Relaxed structures from a DFT study of the gas-phase ligand exchange GeCl4 + AlH3 → GeHCl3 + AlH2Cl

They can include metastable forms and fragments. Learned potentials proposed many of the starting structures.

A free molecule (4 Cl and 1 Ge atoms, singlet), relaxed in ωB97X-D3(BJ):
5
pbc="F F F"
Cl -1.652 -0.988 0.86
Ge 0 0 0
Cl 1.312 -1.423 -0.836
Cl 1.012 1.102 1.485
Cl -0.673 1.309 -1.509

The products' complex (1 Al, 4 Cl, 1 Ge and 3 H atoms, singlet), relaxed in ωB97X-D3(BJ):
9
pbc="F F F"
Cl 0.026 1.965 -1.034
Ge 1.126 -0.303 1.171
Cl -0.406 0.539 2.336
Cl 0.157 -1.418 -0.44
Cl 2.073 -1.823 2.299
Al -1.303 0.344 -1.47
H 2.134 0.67 0.599
H -1.257 -0.206 -2.947
H -2.551 0.232 -0.515
